Relaxed surfaces of HO5Cd3Hg2Cl (C2/m)

Miller indices refer to the conventional cell with roughly a = 6.1 Å, b = 3.5 Å, c = 34.8 Å, beta = 94.0°. A slab's termination, or an adsorbate's site, needn't be the most stable one. Unless it was free, the lattice is the bulk crystal's, which may come from another functional.

A (001) slab (6 Cd, 2 Cl, 2 H, 4 Hg and 10 O atoms), relaxed in r2SCAN+rVV10:
24
Lattice="3.5002 0 0 -1.7501 3.0245 0 0 0 45.9025" pbc="T T F"
Cl 0 1.319 7.198
Cd 1.75 2.325 8.805
O 1.75 0.29 9.963
Hg 0 2.533 11.792
O 0 1.728 13.61
Cd 1.75 2.721 14.76
O 1.75 0.688 15.911
Hg 0 2.868 17.713
O 0 2.031 19.518
Cd 1.75 3.022 20.673
O 1.75 1.003 21.776
H 1.75 1.006 22.742
H 0 2.019 23.161
O 0 2.021 24.127
Cd 0 0.002 25.23
O 1.75 0.994 26.385
Hg 1.75 0.156 28.189
O 0 2.336 29.991
Cd 0 0.303 31.143
O 1.75 1.296 32.292
Hg 1.75 0.492 34.111
O 0 2.735 35.94
Cd 0 0.699 37.098
Cl 1.75 1.706 38.704

A (001) slab (12 Cd, 4 Cl, 4 H, 8 Hg and 20 O atoms), relaxed in r2SCAN+rVV10 with the first 26 atoms held:
48
Lattice="3.5002 0 0 -1.7501 3.0245 0 0 0 80.4634" pbc="T T F"
H 1.75 1.007 22.742
H 0 2.018 23.16
O 0 2.02 24.126
Cd 0 0.001 25.229
O 1.75 0.993 26.385
Hg 1.75 0.163 28.193
O 0 2.352 29.999
Cd 0 0.319 31.151
O 1.75 1.312 32.3
Hg 1.75 0.51 34.12
O 0 2.754 35.95
Cd 0 0.719 37.107
Cl 1.75 1.726 38.712
Cl 0 2.727 41.751
Cd 0 0.71 43.356
O 1.75 1.699 44.513
Hg 1.75 0.919 46.343
O 1.75 0.117 48.163
Cd 0 1.11 49.313
O 1.75 2.102 50.464
Hg 1.75 1.265 52.27
O 1.75 0.436 54.079
Cd 0 1.428 55.234
O 1.75 2.433 56.337
H 1.75 2.436 57.303
H 1.75 0.422 57.721
Cl 0 1.344 7.206
Cd 1.75 2.35 8.812
O 1.75 0.314 9.971
Hg 0 2.553 11.798
O 0 1.744 13.615
Cd 1.75 2.736 14.764
O 1.75 0.702 15.916
Hg 0 2.876 17.716
O 0 2.033 19.518
Cd -1.75 3.024 20.674
O 1.75 1.004 21.776
O 1.75 0.424 58.687
Cd 0 1.429 59.789
O 1.75 2.42 60.945
Hg 1.75 1.577 62.747
O 1.75 0.727 64.547
Cd 0 1.718 65.699
O 1.75 2.71 66.849
Hg 1.75 1.9 68.665
O 1.75 1.115 70.493
Cd 0 2.103 71.651
Cl 0 0.085 73.258
